Relaxed structures: P63/mmc C(0001) on Pnma BaSi2O5(100)

13 cells of C(0001) on 2 of BaSi2O5(100), with [2-750] along [01-1]; the film is strained by +3.5% and −0.1% in the plane and +0.3% along its normal. The learned potential PET-MAD placed the film on the substrate, for up to three pairs of terminations. DFT then relaxed up to 6 Å on each side of the interface, with the rest of the substrate held and the rest of the film rigid, and the same atoms of each slab alone.

The strained slab of P63/mmc C(0001) alone (C104), relaxed in r2SCAN+rVV10:
104
Lattice="4.5807 7.658 0 -4.5807 7.658 0 0 0 24" pbc="T T F"
C 0.417 0.997 6.977
C -1.347 2.761 6.977
C 1.12 3.351 6.977
C -0.287 3.734 6.977
C 2.18 4.323 6.977
C -0.642 5.117 6.975
C -2.049 5.502 6.977
C 1.826 5.706 6.978
C 0.419 6.09 6.977
C 2.885 6.681 6.977
C -2.403 6.885 6.977
C -3.809 7.272 6.977
C 0.064 7.473 6.977
C -1.343 7.858 6.978
C 2.529 8.064 6.976
C 1.122 8.447 6.977
C 3.59 9.036 6.976
C -1.698 9.242 6.977
C -3.104 9.627 6.978
C 0.768 9.83 6.976
C -0.638 10.215 6.977
C 1.827 10.803 6.978
C -0.994 11.598 6.977
C 1.472 12.186 6.978
C 0.066 12.572 6.978
C -0.287 13.955 6.977
C -0.011 2.383 10.363
C -0.365 3.766 10.362
C -1.773 4.146 10.363
C 2.103 4.351 10.362
C 0.697 4.738 10.363
C 3.16 5.325 10.363
C -2.126 5.528 10.361
C -3.532 5.917 10.363
C 0.338 6.121 10.362
C -1.068 6.503 10.362
C 2.808 6.708 10.361
C 1.401 7.092 10.362
C -3.889 7.299 10.36
C 3.865 7.684 10.364
C -1.421 7.887 10.362
C -2.828 8.271 10.363
C 1.044 8.475 10.363
C -0.362 8.861 10.361
C 3.511 9.067 10.361
C 2.104 9.45 10.362
C -3.186 9.653 10.361
C -0.718 10.244 10.362
C -2.126 10.626 10.361
C 1.748 10.832 10.362
C 0.342 11.219 10.362
C -0.012 12.602 10.361
C 0.418 1.008 13.744
C -1.344 2.775 13.744
C 1.123 3.364 13.744
C -0.284 3.754 13.743
C 2.182 4.343 13.743
C -0.639 5.131 13.744
C -2.046 5.521 13.743
C 1.827 5.721 13.744
C 0.42 6.11 13.743
C 2.887 6.699 13.743
C -2.401 6.899 13.744
C -3.808 7.288 13.743
C 0.066 7.488 13.744
C -1.341 7.877 13.743
C 2.532 8.077 13.744
C 1.125 8.466 13.743
C 3.592 9.055 13.743
C -1.696 9.255 13.744
C -3.103 9.644 13.743
C 0.77 9.844 13.744
C -0.637 10.233 13.743
C 1.83 10.822 13.743
C -0.991 11.611 13.744
C 1.475 12.2 13.744
C 0.068 12.59 13.743
C -0.287 13.968 13.744
C 0.096 2.3 17.275
C -0.258 3.678 17.275
C -1.665 4.067 17.275
C 2.208 4.267 17.275
C 0.801 4.656 17.275
C -2.02 5.445 17.275
C -3.427 5.835 17.275
C 0.446 6.034 17.275
C -0.961 6.424 17.275
C 2.913 6.623 17.275
C 1.506 7.013 17.275
C -3.782 7.212 17.275
C 3.972 7.602 17.275
C -1.315 7.801 17.275
C -2.722 8.191 17.275
C 1.151 8.391 17.275
C -0.256 8.78 17.275
C 3.618 8.98 17.275
C 2.211 9.369 17.275
C -3.077 9.569 17.275
C -0.611 10.158 17.275
C -2.018 10.547 17.275
C 1.856 10.747 17.275
C 0.449 11.136 17.275
C 0.094 12.514 17.275
C -1.313 12.903 17.275
